Relaxed point defects in MgHg2Se2S (Cmc21)

Each is one defect in a periodic cell, named by the atoms that it adds and removes. Nearby atoms may have rearranged, and its site needn't be the most stable one. Unless it was free, the lattice is the bulk crystal's, which may come from another functional.

One interstitial K atom (Hg24KMg12S12Se24), relaxed in r2SCAN+rVV10 with the lattice free:
73
Lattice="-12.7592 -0.014 0.0078 -0.0085 -0.0207 13.9022 -19.1395 10.9572 20.8484" pbc="T T T"
S -12.747 1.148 2.396
Se -4.369 1.269 2.534
S -6.349 2.58 5.893
Se -14.832 2.44 5.997
Se -10.738 2.414 6.227
Hg -4.303 1.199 6.73
Hg -8.324 1.374 6.948
Mg -12.866 1.159 7.004
S -12.818 1.115 9.437
Se -4.381 1.268 9.436
S -19.073 4.742 9.379
Se -14.759 4.916 9.52
Se -8.467 1.294 9.583
Hg -10.796 2.575 9.917
Hg -14.92 2.37 10.348
Mg -6.377 2.554 10.427
Se -10.766 2.247 12.759
S -6.35 2.552 12.869
Se -21.236 5.839 12.91
S -12.72 6.306 12.913
Se -14.81 2.417 13.004
Se -17.101 6.091 12.964
Hg -14.745 5.033 13.645
Hg -8.412 1.268 13.67
Mg -12.798 1.036 13.839
Hg -4.301 1.245 13.763
Mg -19.113 4.77 13.872
Hg -10.881 3.92 14.581
K -23.237 7.108 14.829
S -19.159 4.751 16.324
S -25.555 8.45 16.255
Se -8.469 1.316 16.375
Se -14.802 4.875 16.357
Se -17.095 8.573 16.441
Se -10.703 4.869 16.886
Hg -14.852 2.352 17.229
Hg -17.044 5.981 17.159
Mg -6.416 2.547 17.35
Mg -12.904 6.25 17.362
Hg -20.904 6.301 17.398
Hg -10.717 2.078 17.556
Se -17.137 6.05 19.849
S -12.889 6.271 19.798
S -19.196 9.813 19.803
Se -27.578 9.689 19.928
Se -23.478 9.686 19.886
Se -21.2 6.026 19.986
Hg -10.842 5.021 20.596
Hg -17.118 8.572 20.673
Mg -19.117 4.75 20.841
Hg -14.914 4.945 20.769
Hg -21.233 8.576 20.803
Mg -25.521 8.45 20.851
Se -10.727 5.084 23.308
S -25.521 8.406 23.289
Se -17.121 8.56 23.343
Se -21.213 8.592 23.456
Hg -27.59 9.715 23.985
Hg -21.108 6.008 24.119
Hg -17.036 6.032 24.196
Mg -19.133 9.89 24.22
Hg -23.538 9.724 24.287
Mg -12.781 6.235 24.402
Se -27.677 9.904 26.706
S -19.003 9.992 26.678
Se -23.425 9.62 26.911
Hg -20.627 8.26 27.182
Mg -25.753 8.581 27.627
Hg -16.948 8.593 27.696
Se -21.099 8.649 30.184
Hg -23.422 9.707 31.127
Hg -27.596 9.67 31.164
Mg -19.122 9.858 31.273
